Relaxed point defects in Zn2Ti3O8 (P4332)

Each is one defect in a periodic cell, named by the atoms that it adds and removes. Nearby atoms may have rearranged, and its site needn't be the most stable one. Unless it was free, the lattice is the bulk crystal's, which may come from another functional.

One interstitial Cu atom (CuO64Ti24Zn16, charge +2, atomic moments summing to 1 μB), loosely relaxed in r2SCAN:
105
Lattice="8.3751 8.3751 0 8.3751 0 -8.3751 0 8.3751 -8.3751" pbc="T T T"
Zn 14.586 14.678 -14.731
Zn 10.483 10.528 -14.591
Ti 7.416 9.398 -13.734
O 13.47 13.446 -13.71
O 7.193 7.434 -13.49
O 9.27 9.517 -13.482
O 11.669 11.629 -13.476
Ti 13.675 11.613 -13.506
Ti 11.506 13.723 -13.515
Zn 8.417 12.487 -12.564
O 7.463 9.255 -11.674
O 11.386 13.448 -11.661
Ti 7.31 7.209 -11.64
O 11.36 9.556 -11.646
O 13.46 11.394 -11.613
Ti 9.51 9.272 -11.541
O 7.433 5.369 -11.372
O 5.354 7.438 -11.38
O 9.276 7.443 -11.416
O 9.548 11.377 -11.39
Ti 11.592 11.504 -11.42
Zn 6.305 10.374 -10.571
Zn 14.714 10.406 -10.486
Zn 10.402 6.214 -10.417
Zn 10.414 14.601 -10.425
O 7.172 7.194 -9.559
O 9.29 9.561 -9.575
O 7.44 11.64 -9.587
O 11.351 11.619 -9.55
O 7.466 3.279 -9.536
Ti 5.136 7.315 -9.545
Ti 13.482 7.316 -9.533
Ti 7.213 13.52 -9.545
Ti 7.225 5.125 -9.418
Ti 9.446 11.398 -9.408
Ti 9.424 3.035 -9.315
O 9.276 5.086 -9.283
O 5.37 5.375 -9.299
O 3.276 7.199 -9.265
O 11.646 7.197 -9.296
O 5.343 9.287 -9.27
O 13.721 9.259 -9.291
O 9.256 13.463 -9.288
Zn 8.303 8.325 -8.428
Zn 4.146 4.234 -8.332
Zn 12.515 4.244 -8.319
O 9.534 3.274 -7.472
O 7.466 5.349 -7.463
O 9.55 7.194 -7.452
O 13.463 7.444 -7.484
O 9.34 11.589 -7.462
O 1.148 7.185 -7.439
O 5.097 7.494 -7.45
Ti 5.155 9.484 -7.435
Ti 13.594 9.509 -7.441
O 7.413 13.515 -7.444
Ti 3.024 7.427 -7.337
Ti 11.399 7.425 -7.339
Cu 7.322 11.503 -7.335
O 7.179 0.915 -7.201
O 5.103 2.981 -7.21
Ti 9.313 5.233 -7.234
O 2.953 5.349 -7.225
O 11.378 5.365 -7.189
O 3.258 9.303 -7.233
O 11.635 9.274 -7.223
O 7.233 9.496 -7.212
O 5.295 11.41 -7.229
Ti 9.345 13.664 -7.237
Zn 6.214 6.305 -6.339
Zn 10.503 10.514 -6.244
O 5.366 1.174 -5.393
O 1.16 5.105 -5.402
O 5.073 5.08 -5.374
O 9.563 5.107 -5.384
O 3.249 7.172 -5.407
O 11.624 7.18 -5.377
O 5.36 9.566 -5.388
Ti 5.325 3.225 -5.254
Ti 7.424 9.382 -5.264
O 7.17 2.982 -5.137
O 3.256 3.276 -5.114
Ti 3.133 5.312 -5.127
O 7.204 7.476 -5.122
O 9.262 9.534 -5.097
O 7.181 11.385 -5.087
Zn 4.239 0.049 -4.262
Zn 4.226 8.412 -4.252
Zn 0.069 4.143 -4.104
O 3.007 1.172 -3.258
O 5.081 3.014 -3.3
O 3.012 5.094 -3.294
Ti 7.318 7.228 -3.251
O 7.449 9.274 -3.286
O 7.426 5.362 -3.062
Ti 9.554 9.314 -3.132
O 1.192 2.987 -3.001
Ti 3.239 3.137 -3.035
O 5.377 7.439 -3.013
O 9.266 7.465 -3.027
O 0.932 1.181 -1.19
O 3.013 3.256 -1.185
O 7.197 7.155 -1.195
O 5.379 5.352 -0.962
Zn 8.301 8.337 -0.081

One interstitial Cu atom (CuO128Ti48Zn32, charge +1), loosely relaxed in r2SCAN:
209
Lattice="8.3751 -8.3751 -8.3751 8.3751 8.3751 -8.3751 8.3751 -8.3751 8.3751" pbc="T T T"
O 15.569 0.938 -15.565
O 13.753 1.19 -13.75
O 15.587 -0.907 -13.479
Zn 12.621 0.055 -12.619
O 19.781 -3.276 -11.657
O 13.469 3.024 -11.651
Ti 15.702 -1.128 -11.64
O 17.945 -5.366 -11.377
Ti 11.615 -5.233 -11.415
Ti 20.013 -5.235 -11.433
O 15.819 -2.992 -11.398
O 13.751 -0.927 -11.372
Ti 11.623 3.141 -11.408
Zn 14.708 2.04 -10.521
Zn 18.792 -2.145 -10.419
Zn 10.414 6.229 -10.409
O 17.685 -7.176 -9.559
O 11.379 -5.12 -9.564
O 15.828 -5.106 -9.568
O 19.768 -5.12 -9.568
O 15.576 -1.196 -9.56
O 11.382 3.259 -9.562
Ti 15.614 -3.202 -9.474
Ti 13.501 -1.045 -9.521
Ti 17.849 -5.331 -9.353
O 13.727 -7.457 -9.263
O 22.101 -7.463 -9.282
Ti 9.422 -5.341 -9.32
O 9.28 -3.28 -9.279
O 17.654 -3.281 -9.282
O 13.765 -3.01 -9.305
O 11.659 -1.17 -9.286
O 13.731 0.905 -9.279
Ti 9.424 3.04 -9.316
O 9.282 5.094 -9.277
Zn 16.698 -0.046 -8.426
Zn 12.488 -4.114 -8.333
Cu 15.571 -5.246 -7.552
O 13.475 -9.269 -7.454
O 21.843 -9.278 -7.47
O 9.538 -5.096 -7.47
O 17.888 -5.115 -7.463
O 7.467 -3.023 -7.463
O 13.471 -0.909 -7.468
O 9.54 3.277 -7.466
O 7.468 5.348 -7.461
Ti 13.552 -7.261 -7.414
Ti 21.983 -7.224 -7.436
O 15.839 -3.068 -7.434
O 9.565 -1.182 -7.444
Ti 13.613 1.15 -7.429
O 9.554 7.193 -7.443
Ti 11.392 -9.339 -7.328
Ti 19.788 -9.315 -7.327
Ti 11.412 -0.942 -7.324
O 11.638 -7.469 -7.215
O 20.027 -7.467 -7.213
O 15.598 -7.389 -7.191
O 13.511 -5.357 -7.201
O 21.868 -5.375 -7.189
Ti 9.315 -3.14 -7.225
Ti 17.723 -3.108 -7.216
O 11.374 -2.999 -7.181
O 19.748 -3.004 -7.191
O 7.192 0.929 -7.19
O 11.655 0.904 -7.21
O 15.568 0.929 -7.185
O 13.496 3 -7.196
Ti 9.312 5.227 -7.223
Zn 14.593 -2.033 -6.325
Zn 10.511 -6.22 -6.223
Zn 18.906 -6.229 -6.22
Zn 10.527 2.147 -6.228
O 11.629 -9.562 -5.371
O 20.01 -9.561 -5.37
O 13.748 -7.188 -5.375
O 9.559 -3.26 -5.374
O 17.935 -3.255 -5.375
O 11.635 -1.188 -5.366
O 5.377 1.187 -5.378
O 13.752 1.19 -5.377
O 9.562 5.117 -5.375
Ti 15.813 -7.357 -5.306
Ti 7.432 -7.318 -5.345
O 13.474 -3.289 -5.34
Ti 7.432 1.046 -5.343
Ti 5.338 -5.133 -5.233
Ti 13.688 -5.132 -5.178
Ti 5.335 3.249 -5.237
Ti 11.518 -11.409 -5.129
Ti 19.891 -11.409 -5.129
O 15.592 -9.289 -5.091
O 9.281 -7.21 -5.096
O 17.656 -7.213 -5.094
O 7.189 -5.367 -5.118
O 15.566 -5.356 -5.136
O 11.659 -5.101 -5.091
O 20.032 -5.092 -5.091
Ti 11.509 -3.033 -5.129
O 7.212 -0.913 -5.092
O 15.59 -0.912 -5.092
O 9.283 1.166 -5.098
O 7.185 3.002 -5.119
O 11.659 3.282 -5.094
Zn 12.614 -8.323 -4.237
Zn 12.624 0.056 -4.241
Zn 8.428 -4.239 -4.13
Zn 16.811 -4.241 -4.124
Zn 8.43 4.129 -4.144
O 19.774 -11.65 -3.281
O 7.467 -7.468 -3.28
O 15.839 -7.465 -3.28
O 11.374 -7.191 -3.251
O 19.753 -7.194 -3.254
O 13.463 -5.348 -3.258
O 11.394 -3.281 -3.279
O 19.777 -3.274 -3.277
O 7.476 0.903 -3.286
O 11.378 1.187 -3.262
O 5.089 3.028 -3.282
O 13.48 3.025 -3.281
Ti 15.705 -9.535 -3.23
Ti 7.331 -1.151 -3.246
Ti 15.705 -1.151 -3.243
Ti 9.526 -7.433 -3.139
Ti 17.909 -7.432 -3.131
Ti 9.528 0.939 -3.149
O 15.821 -11.378 -3.004
O 9.285 -9.28 -3.027
O 13.747 -9.308 -3
O 17.658 -9.28 -3.018
O 9.561 -5.374 -2.998
O 17.941 -5.376 -2.997
Ti 11.598 -5.233 -3.019
O 7.445 -2.997 -3.002
O 15.82 -3 -3.003
O 5.37 -0.92 -2.996
O 9.29 -0.905 -3.022
O 13.747 -0.931 -3
Zn 6.311 2.01 -2.183
Zn 14.714 -6.336 -2.134
Zn 18.787 -10.527 -2.04
Zn 10.415 -2.15 -2.033
O 17.681 -15.563 -1.182
O 15.839 -13.469 -1.162
O 15.562 -9.562 -1.189
Ti 13.504 -9.423 -1.151
O 9.304 -7.186 -1.182
O 17.681 -7.186 -1.181
O 7.46 -5.092 -1.16
O 11.375 -5.117 -1.177
O 15.843 -5.092 -1.161
O 7.188 -1.183 -1.185
O 15.562 -1.189 -1.187
Ti 5.137 -1.046 -1.153
Ti 13.504 -1.046 -1.152
Ti 15.601 -11.624 -1.043
Ti 7.227 -3.242 -1.043
Ti 15.596 -3.242 -1.047
O 13.752 -11.379 -0.931
O 11.656 -9.539 -0.91
O 13.724 -7.466 -0.905
Ti 9.413 -5.337 -0.934
O 9.279 -3.281 -0.904
O 5.376 -2.996 -0.925
O 13.749 -3.005 -0.929
O 3.286 -1.164 -0.903
O 11.656 -1.162 -0.91
Zn 16.698 -8.432 -0.055
Zn 8.329 -0.059 -0.061
Zn 16.69 -0.052 -0.059
Zn 12.519 -12.507 0.057
Zn 4.135 -4.132 0.053
Zn 12.507 -4.127 0.06
O 9.563 -9.554 0.936
O 13.466 -9.284 0.907
Ti 13.612 -7.222 0.943
O 9.533 -5.098 0.91
O 7.471 -3.021 0.912
O 9.562 -1.179 0.933
Ti 11.425 -9.308 1.048
O 11.65 -7.465 1.164
O 13.493 -5.375 1.181
Ti 9.321 -3.137 1.156
O 3.003 -2.996 1.186
O 11.373 -2.997 1.189
Zn 14.602 -10.414 2.041
Zn 6.231 -2.046 2.044
Zn 14.597 -2.038 2.034
Zn 10.522 -6.223 2.152
O 13.472 -11.656 3.024
O 11.636 -9.564 3.001
Ti 7.438 -7.331 3.041
O 5.1 -3.281 3.024
O 9.557 -3.253 3.003
O 13.474 -3.279 3.022
Ti 5.348 -5.13 3.132
Ti 11.525 -11.412 3.254
O 9.284 -7.214 3.277
O 7.192 -5.369 3.253
O 11.655 -5.091 3.279
Zn 12.615 -8.316 4.128
Zn 8.434 -4.245 4.242
O 7.471 -7.47 5.093
O 11.376 -7.192 5.118
Ti 9.528 -7.434 5.236
O 9.288 -9.282 5.354
O 9.562 -5.376 5.376
Zn 6.341 -6.34 6.227

One interstitial Cu atom (CuO128Ti48Zn32, charge +3, atomic moments summing to 1.9 μB), relaxed in r2SCAN:
209
Lattice="8.3751 -8.3751 -8.3751 8.3751 8.3751 -8.3751 8.3751 -8.3751 8.3751" pbc="T T T"
O 15.568 0.931 -15.566
O 13.752 1.188 -13.749
O 15.592 -0.918 -13.482
Zn 12.625 0.049 -12.618
Ti 15.703 -1.116 -11.66
O 13.461 3.022 -11.657
O 19.78 -3.281 -11.647
O 15.843 0.891 -11.649
Ti 11.63 -5.234 -11.401
Ti 20.036 -5.235 -11.446
O 15.811 -3.022 -11.387
O 13.769 -0.925 -11.368
O 17.657 -0.915 -11.404
Ti 11.618 3.141 -11.413
O 17.902 -5.346 -11.339
Zn 14.703 2.042 -10.526
Zn 18.787 -2.151 -10.411
Zn 10.414 6.233 -10.406
O 17.7 -7.174 -9.553
O 11.374 3.26 -9.57
O 11.393 -5.126 -9.546
O 19.764 -5.127 -9.54
Ti 15.598 -3.172 -9.52
O 15.592 -1.222 -9.526
Ti 13.49 -1.037 -9.519
Ti 17.897 -5.339 -9.39
O 13.708 -7.459 -9.267
Ti 9.429 -5.349 -9.322
O 15.788 -5.133 -9.337
O 9.28 -3.28 -9.28
O 17.647 -3.291 -9.271
O 13.764 -3.009 -9.324
O 11.658 -1.165 -9.29
O 13.739 0.9 -9.278
Ti 9.418 3.045 -9.317
O 9.282 5.094 -9.279
Zn 16.692 -0.012 -8.433
Zn 12.523 -4.127 -8.327
Zn 12.505 4.24 -8.328
O 21.832 -9.271 -7.472
O 9.532 -5.096 -7.471
O 7.468 -3.018 -7.463
O 13.48 -0.921 -7.471
O 9.544 3.276 -7.467
O 7.465 5.351 -7.463
O 13.505 -9.246 -7.439
Ti 13.511 -7.297 -7.433
Ti 21.978 -7.229 -7.442
O 17.713 -5.15 -7.429
O 15.805 -3.224 -7.412
O 9.571 -1.188 -7.447
O 17.916 -1.174 -7.435
Ti 13.615 1.152 -7.423
O 9.549 7.199 -7.439
Ti 11.37 -9.353 -7.328
Ti 19.777 -9.308 -7.327
Cu 15.704 -5.234 -7.328
Ti 11.414 -0.944 -7.328
O 20.014 -7.453 -7.219
O 11.643 -7.446 -7.22
O 15.62 -7.244 -7.226
O 21.875 -5.378 -7.189
O 13.694 -5.335 -7.243
Ti 9.318 -3.145 -7.232
O 11.391 -3.011 -7.184
Ti 17.766 -3.042 -7.222
O 19.715 -3.036 -7.216
O 7.193 0.925 -7.188
O 11.658 0.898 -7.209
O 15.565 0.937 -7.184
O 13.488 3.002 -7.192
Ti 9.301 5.22 -7.23
Zn 14.597 -2.054 -6.328
Zn 10.481 -6.223 -6.222
Zn 18.884 -6.234 -6.221
Zn 10.527 2.14 -6.228
O 11.627 -9.554 -5.374
O 20.004 -9.555 -5.368
Ti 7.426 -7.314 -5.355
O 13.76 -7.178 -5.384
O 9.57 -3.27 -5.377
O 17.929 -3.238 -5.388
O 11.634 -1.189 -5.365
O 5.375 1.187 -5.376
O 13.75 1.19 -5.374
O 9.566 5.124 -5.379
Ti 15.809 -7.427 -5.265
O 15.602 -5.318 -5.318
O 13.478 -3.294 -5.331
Ti 7.424 1.052 -5.338
Ti 5.339 -5.138 -5.238
Ti 5.334 3.255 -5.227
Ti 11.516 -11.402 -5.12
Ti 19.891 -11.402 -5.12
O 15.597 -9.294 -5.115
O 9.277 -7.218 -5.089
O 17.643 -7.23 -5.102
O 7.189 -5.37 -5.111
O 11.692 -5.122 -5.129
Ti 13.641 -5.128 -5.136
O 20.017 -5.091 -5.104
Ti 11.506 -3.02 -5.136
O 7.209 -0.905 -5.084
O 15.595 -0.924 -5.109
O 9.279 1.176 -5.086
O 7.185 3.002 -5.124
O 11.65 3.281 -5.077
Zn 12.62 -8.318 -4.244
Zn 12.619 0.063 -4.236
Zn 8.434 4.129 -4.175
Zn 8.427 -4.234 -4.128
Zn 16.81 -4.235 -4.147
O 19.779 -11.65 -3.272
O 15.815 -7.433 -3.316
O 11.384 -7.187 -3.252
O 19.749 -7.197 -3.258
O 13.491 -5.342 -3.268
O 11.394 -3.3 -3.287
O 19.773 -3.271 -3.282
Ti 15.704 -1.161 -3.254
O 7.472 0.918 -3.265
O 15.848 0.894 -3.29
O 11.369 1.207 -3.261
O 5.11 3.033 -3.263
O 13.483 3.029 -3.269
Ti 15.704 -9.567 -3.209
Ti 7.328 -1.149 -3.242
Ti 9.536 -7.442 -3.14
Ti 17.917 -7.425 -3.13
Ti 9.519 0.927 -3.149
O 17.95 -13.754 -2.989
O 15.815 -11.389 -3.011
O 13.751 -9.31 -3.008
O 17.638 -9.275 -3.018
O 9.579 -5.374 -3.006
O 17.927 -5.378 -3.015
Ti 11.585 -5.234 -2.995
O 7.447 -2.991 -2.998
O 15.812 -3.016 -3.017
O 5.366 -0.929 -2.998
O 9.291 -0.905 -3.022
O 13.744 -0.934 -3.007
O 17.663 -0.914 -3.027
Zn 14.715 -6.339 -2.105
Zn 6.329 2.034 -2.133
Zn 18.782 -10.524 -2.044
Zn 10.42 -2.156 -2.037
O 15.84 -13.473 -1.162
O 15.564 -9.556 -1.203
Ti 13.496 -9.422 -1.16
O 9.312 -7.183 -1.19
O 17.668 -7.185 -1.194
O 7.464 -5.095 -1.168
O 11.387 -5.122 -1.173
O 15.842 -5.091 -1.156
O 7.185 -1.172 -1.175
O 15.559 -1.197 -1.199
Ti 5.138 -1.056 -1.166
Ti 13.496 -1.047 -1.16
Ti 15.589 -3.24 -1.053
Ti 15.607 -11.637 -1.031
Ti 7.233 -3.245 -1.041
O 13.755 -11.371 -0.936
O 11.648 -9.533 -0.905
O 13.72 -7.472 -0.901
Ti 9.408 -5.331 -0.925
O 9.282 -3.283 -0.906
O 5.378 -2.993 -0.917
O 13.744 -3.005 -0.931
O 3.288 -1.168 -0.887
O 11.649 -1.159 -0.911
O 13.725 0.911 -0.911
Zn 16.704 -8.433 -0.051
Zn 16.678 -0.057 -0.071
Zn 8.328 -0.039 -0.059
Zn 12.551 -12.504 0.059
Zn 12.505 -4.116 0.073
O 13.453 -9.288 0.908
O 9.538 -5.098 0.911
O 7.472 -3.03 0.909
O 9.547 -1.17 0.94
Ti 11.447 -9.276 1.048
Ti 13.624 -7.207 0.951
O 11.645 -7.455 1.159
O 13.494 -5.371 1.184
Ti 9.323 -3.134 1.162
O 3.007 -2.984 1.187
O 11.365 -2.988 1.192
Zn 14.605 -10.411 2.048
Zn 6.223 -2.082 2.037
Zn 14.585 -2.036 2.022
Zn 10.526 -6.209 2.166
O 13.462 -11.659 3.012
O 11.638 -9.569 2.982
Ti 7.443 -7.335 3.043
O 5.09 -3.286 3.031
O 9.558 -3.256 3.007
O 13.474 -3.275 3.026
Ti 5.356 -5.137 3.127
Ti 11.526 -11.418 3.261
O 9.288 -7.213 3.277
O 7.192 -5.37 3.258
O 11.666 -5.09 3.294
Zn 12.612 -8.319 4.126
Zn 8.447 -4.26 4.246
O 11.384 -7.194 5.123
Ti 9.536 -7.442 5.235
Zn 6.354 -6.353 6.225
O 9.307 -7.194 7.194

One interstitial Cu atom (CuO64Ti24Zn16, charge +3, atomic moments summing to 1.9 μB), loosely relaxed in HSE06:
105
Lattice="8.3751 8.3751 0 8.3751 0 -8.3751 0 8.3751 -8.3751" pbc="T T T"
Zn 14.597 14.698 -14.686
Zn 10.473 10.519 -14.6
Ti 7.413 9.415 -13.698
O 13.473 13.424 -13.713
O 11.696 11.617 -13.487
Ti 13.642 11.614 -13.526
Ti 11.506 13.727 -13.521
O 7.204 7.461 -13.441
O 9.257 9.55 -13.448
Zn 8.432 12.501 -12.556
O 13.479 11.403 -11.651
O 11.387 13.431 -11.676
Ti 7.332 7.224 -11.609
O 7.478 9.279 -11.636
O 11.354 9.592 -11.647
Ti 9.507 9.296 -11.523
O 7.459 5.392 -11.373
O 9.29 7.485 -11.392
Ti 11.613 11.51 -11.421
O 5.375 7.442 -11.347
O 9.547 11.405 -11.335
Zn 6.321 10.399 -10.511
Zn 14.716 10.412 -10.464
Zn 10.421 6.223 -10.413
Zn 10.426 14.605 -10.417
O 7.188 7.198 -9.554
O 9.315 9.598 -9.559
O 11.379 11.619 -9.553
O 7.478 3.309 -9.543
Ti 5.159 7.31 -9.537
Ti 13.494 7.336 -9.498
Ti 7.232 13.575 -9.496
Ti 7.253 5.138 -9.419
Ti 9.507 11.409 -9.388
Ti 9.429 3.054 -9.325
O 9.289 5.092 -9.279
O 5.409 5.385 -9.283
O 11.683 7.202 -9.28
O 7.413 11.619 -9.326
O 9.273 13.45 -9.264
O 3.312 7.186 -9.241
O 5.351 9.275 -9.234
O 13.748 9.26 -9.247
Zn 8.343 8.323 -8.433
Zn 4.192 4.233 -8.314
Zn 12.519 4.246 -8.334
O 9.551 3.281 -7.496
O 7.505 5.355 -7.468
O 13.477 7.448 -7.469
O 1.186 7.181 -7.431
O 9.589 7.187 -7.449
O 5.119 7.498 -7.429
Ti 5.158 9.444 -7.424
Ti 13.611 9.508 -7.404
O 9.335 11.591 -7.432
O 7.44 13.513 -7.404
Ti 3.053 7.412 -7.323
Ti 11.419 7.422 -7.324
Cu 7.332 11.511 -7.323
O 7.188 0.917 -7.151
O 5.114 2.963 -7.177
Ti 9.334 5.231 -7.243
O 2.969 5.347 -7.215
O 11.394 5.367 -7.178
O 3.286 9.28 -7.214
O 11.658 9.254 -7.198
O 7.252 9.51 -7.213
O 5.33 11.402 -7.241
Ti 9.397 13.683 -7.22
Zn 6.234 6.275 -6.331
Zn 10.521 10.498 -6.212
O 5.376 1.179 -5.367
O 1.192 5.117 -5.411
O 5.083 5.059 -5.361
O 9.583 5.096 -5.398
O 3.281 7.157 -5.403
O 11.64 7.161 -5.365
O 5.391 9.57 -5.384
Ti 7.433 9.337 -5.259
O 7.223 11.43 -5.32
Ti 5.332 3.215 -5.227
O 7.16 2.991 -5.102
O 3.271 3.28 -5.092
Ti 3.159 5.312 -5.107
O 7.224 7.464 -5.093
O 9.243 9.529 -5.087
Zn 4.245 0.047 -4.234
Zn 4.239 8.416 -4.227
Zn 0.068 4.146 -4.134
O 2.982 1.179 -3.255
O 5.077 3.009 -3.272
O 3.028 5.093 -3.298
O 7.439 9.298 -3.312
Ti 7.333 7.231 -3.226
Ti 9.547 9.336 -3.121
O 1.189 2.989 -3.01
Ti 3.246 3.135 -3.036
O 7.44 5.364 -2.995
O 5.414 7.457 -2.969
O 9.252 7.489 -3
O 0.918 1.211 -1.197
O 3.008 3.263 -1.204
O 7.227 7.145 -1.159
O 5.421 5.37 -0.93
Zn 8.324 8.368 -0.047

One interstitial Cu atom (CuO64Ti24Zn16, charge +2, atomic moments summing to 1 μB), loosely relaxed in HSE06:
105
Lattice="8.3751 8.3751 0 8.3751 0 -8.3751 0 8.3751 -8.3751" pbc="T T T"
Zn 14.593 14.675 -14.718
Zn 10.474 10.515 -14.604
Ti 7.399 9.402 -13.721
O 13.464 13.417 -13.722
O 7.184 7.444 -13.456
O 9.24 9.529 -13.475
O 11.667 11.62 -13.483
Ti 13.663 11.599 -13.512
Ti 11.505 13.707 -13.53
Zn 8.408 12.496 -12.569
O 7.458 9.26 -11.669
O 11.334 9.565 -11.658
O 11.378 13.441 -11.688
Ti 7.31 7.223 -11.622
O 13.433 11.388 -11.627
Ti 9.497 9.288 -11.542
O 7.444 5.396 -11.366
O 5.36 7.449 -11.351
O 9.271 7.473 -11.407
O 9.546 11.383 -11.39
Ti 11.578 11.506 -11.437
Zn 6.294 10.386 -10.562
Zn 14.701 10.419 -10.476
Zn 10.41 6.222 -10.424
Zn 10.422 14.607 -10.432
O 7.178 7.198 -9.553
O 9.28 9.589 -9.584
O 11.341 11.63 -9.58
O 7.441 11.66 -9.582
O 7.47 3.308 -9.546
Ti 5.152 7.316 -9.53
Ti 13.494 7.319 -9.518
Ti 7.226 13.529 -9.537
Ti 7.237 5.14 -9.419
Ti 9.443 11.41 -9.419
Ti 9.422 3.049 -9.329
O 9.278 5.09 -9.286
O 5.395 5.384 -9.286
O 3.303 7.19 -9.258
O 11.674 7.189 -9.291
O 13.732 9.253 -9.26
O 9.261 13.467 -9.288
O 5.355 9.282 -9.242
Zn 8.319 8.332 -8.42
Zn 4.155 4.225 -8.342
Zn 12.522 4.234 -8.333
O 9.543 3.278 -7.501
O 7.495 5.358 -7.47
O 1.174 7.175 -7.45
O 9.579 7.184 -7.461
O 13.466 7.442 -7.48
O 9.341 11.593 -7.484
O 5.102 7.494 -7.443
Ti 5.16 9.474 -7.425
Ti 13.595 9.498 -7.423
O 7.433 13.519 -7.443
Ti 3.037 7.41 -7.337
Ti 11.412 7.41 -7.338
Cu 7.325 11.501 -7.335
O 7.173 0.903 -7.175
O 5.092 2.956 -7.203
Ti 9.328 5.232 -7.248
O 2.955 5.344 -7.231
O 11.383 5.359 -7.193
O 11.643 9.244 -7.213
O 3.272 9.272 -7.225
O 7.233 9.492 -7.191
O 5.297 11.393 -7.227
Ti 9.357 13.662 -7.247
Zn 6.222 6.294 -6.332
Zn 10.495 10.503 -6.254
O 5.359 1.169 -5.385
O 1.168 5.093 -5.429
O 5.066 5.051 -5.387
O 9.571 5.092 -5.41
O 3.261 7.145 -5.416
O 11.635 7.151 -5.382
O 5.358 9.562 -5.386
Ti 5.312 3.209 -5.255
Ti 7.414 9.381 -5.251
O 7.144 2.979 -5.126
O 3.253 3.271 -5.12
Ti 3.133 5.298 -5.143
O 7.195 7.482 -5.098
O 9.235 9.544 -5.093
O 7.162 11.383 -5.091
Zn 4.227 0.039 -4.249
Zn 4.218 8.403 -4.241
Zn 0.062 4.151 -4.111
O 2.973 1.178 -3.269
O 5.052 3.007 -3.308
O 3.003 5.09 -3.323
O 7.438 9.283 -3.281
Ti 7.318 7.249 -3.241
Ti 9.533 9.326 -3.134
O 1.189 2.989 -3.004
Ti 3.226 3.138 -3.05
O 7.436 5.393 -3.047
O 5.385 7.448 -2.985
O 9.259 7.489 -3.018
O 0.917 1.207 -1.2
O 3.004 3.266 -1.216
O 7.203 7.153 -1.195
O 5.409 5.361 -0.95
Zn 8.308 8.346 -0.073

One interstitial Cu atom (CuO64Ti24Zn16, charge +1), loosely relaxed in HSE06:
105
Lattice="8.3751 8.3751 0 8.3751 0 -8.3751 0 8.3751 -8.3751" pbc="T T T"
Zn 14.588 14.702 -14.699
Zn 10.488 10.512 -14.611
Ti 7.407 9.41 -13.708
O 13.457 13.426 -13.732
Ti 13.673 11.599 -13.568
O 9.244 9.537 -13.47
O 11.652 11.634 -13.478
Ti 11.501 13.698 -13.527
O 7.189 7.46 -13.447
Zn 8.412 12.502 -12.536
O 7.461 9.269 -11.661
O 11.339 9.56 -11.65
O 13.438 11.38 -11.655
O 11.379 13.45 -11.69
Ti 7.319 7.226 -11.614
Ti 9.502 9.311 -11.527
O 7.445 5.394 -11.376
O 5.366 7.452 -11.351
O 9.272 7.485 -11.394
O 9.558 11.378 -11.386
Ti 11.59 11.505 -11.439
Zn 6.293 10.384 -10.555
Zn 14.699 10.409 -10.506
Zn 10.409 6.222 -10.426
Zn 10.417 14.602 -10.431
O 7.461 3.301 -9.554
O 7.178 7.185 -9.564
O 9.289 9.589 -9.571
O 11.371 11.635 -9.593
O 7.455 11.666 -9.598
Ti 5.142 7.316 -9.524
Ti 13.499 7.321 -9.516
Ti 7.236 13.552 -9.477
Ti 7.232 5.135 -9.426
Ti 9.457 11.416 -9.37
Ti 9.412 3.044 -9.335
O 9.274 5.088 -9.289
O 5.394 5.374 -9.294
O 3.301 7.186 -9.274
O 11.675 7.187 -9.287
O 13.733 9.261 -9.259
O 9.267 13.459 -9.29
O 5.351 9.272 -9.245
Zn 8.326 8.309 -8.436
Zn 4.146 4.227 -8.33
Zn 12.488 4.241 -8.346
Cu 7.194 11.5 -7.57
O 9.538 3.274 -7.503
O 7.489 5.352 -7.475
O 1.196 7.175 -7.458
O 9.581 7.176 -7.46
O 5.092 7.47 -7.457
O 13.463 7.453 -7.476
O 9.525 11.635 -7.497
O 7.477 13.696 -7.453
Ti 5.169 9.47 -7.413
Ti 13.601 9.5 -7.421
Ti 3.035 7.395 -7.337
Ti 11.414 7.409 -7.332
O 7.177 0.908 -7.165
O 5.097 2.959 -7.192
Ti 9.323 5.226 -7.245
O 2.985 5.363 -7.205
O 11.369 5.363 -7.193
O 3.263 9.25 -7.212
O 11.651 9.241 -7.208
O 7.204 9.333 -7.174
O 5.111 11.353 -7.199
Ti 9.342 13.62 -7.231
Zn 6.226 6.303 -6.335
Zn 10.517 10.499 -6.236
O 5.362 1.173 -5.378
O 1.182 5.101 -5.409
O 5.08 5.056 -5.369
O 9.559 5.093 -5.408
O 3.261 7.15 -5.393
O 11.634 7.15 -5.382
O 5.36 9.551 -5.383
Ti 7.419 9.395 -5.313
Ti 5.314 3.216 -5.243
O 7.148 2.984 -5.11
O 3.266 3.273 -5.105
Ti 3.142 5.313 -5.137
O 7.195 7.467 -5.085
O 9.244 9.537 -5.095
O 7.157 11.376 -5.122
Zn 4.224 0.038 -4.243
Zn 4.223 8.408 -4.237
Zn 0.044 4.137 -4.135
O 2.966 1.18 -3.272
O 5.053 3.005 -3.295
O 3.009 5.087 -3.312
O 7.451 9.277 -3.29
Ti 7.317 7.242 -3.246
Ti 3.219 3.133 -3.057
Ti 9.515 9.323 -3.138
O 1.179 2.992 -3.009
O 7.445 5.398 -3.02
O 5.377 7.447 -2.98
O 9.264 7.488 -3.018
O 0.909 1.206 -1.197
O 2.987 3.26 -1.223
O 7.195 7.171 -1.191
O 5.405 5.365 -0.927
Zn 8.317 8.332 -0.054
